Relaxed structures: TiNbSe

In TiNbSe, every Se atom was replaced by S or Te. Each began in the structure of TiNbSe, and the atoms and the lattice relaxed within its symmetry.

TiNbSe (P4/nmm), relaxed in r2SCAN+D3(BJ) (VASP):
{"group": "P4/nmm", "origin": 2, "cell": {"a": 3.349, "c": 9.75}, "sites": [["Nb", "2c", 0.25, 0.25, 0.0768], ["Se", "2c", 0.25, 0.25, 0.3592], ["Ti", "2c", 0.25, 0.25, 0.7483]]}

TiNbSe (P4/nmm), relaxed in rev-vdW-DF2 (VASP):
{"group": "P4/nmm", "origin": 2, "cell": {"a": 3.353, "c": 9.755}, "sites": [["Nb", "2c", 0.25, 0.25, 0.0766], ["Se", "2c", 0.25, 0.25, 0.3608], ["Ti", "2c", 0.25, 0.25, 0.749]]}

TiNbS (P4/nmm), relaxed in rev-vdW-DF2 (VASP):
{"group": "P4/nmm", "origin": 2, "cell": {"a": 3.306, "c": 8.987}, "sites": [["Nb", "2c", 0.25, 0.25, 0.0827], ["S", "2c", 0.25, 0.25, 0.3724], ["Ti", "2c", 0.25, 0.25, 0.72]]}

TiNbTe (P4/nmm), relaxed in rev-vdW-DF2 (VASP):
{"group": "P4/nmm", "origin": 2, "cell": {"a": 3.454, "c": 10.567}, "sites": [["Nb", "2c", 0.25, 0.25, 0.0712], ["Te", "2c", 0.25, 0.25, 0.3523], ["Ti", "2c", 0.25, 0.25, 0.7808]]}

TiNbTe (P4/nmm), held on the lattice of TiNbSe, relaxed in r2SCAN+D3(BJ) (VASP):
{"group": "P4/nmm", "origin": 2, "cell": {"a": 3.349, "c": 9.748}, "sites": [["Nb", "2c", 0.25, 0.25, 0.0753], ["Te", "2c", 0.25, 0.25, 0.3719], ["Ti", "2c", 0.25, 0.25, 0.7627]]}

TiNbTe (P4/nmm), held on the lattice of TiNbSe, relaxed in rev-vdW-DF2 (VASP):
{"group": "P4/nmm", "origin": 2, "cell": {"a": 3.353, "c": 9.755}, "sites": [["Nb", "2c", 0.25, 0.25, 0.0754], ["Te", "2c", 0.25, 0.25, 0.373], ["Ti", "2c", 0.25, 0.25, 0.7637]]}
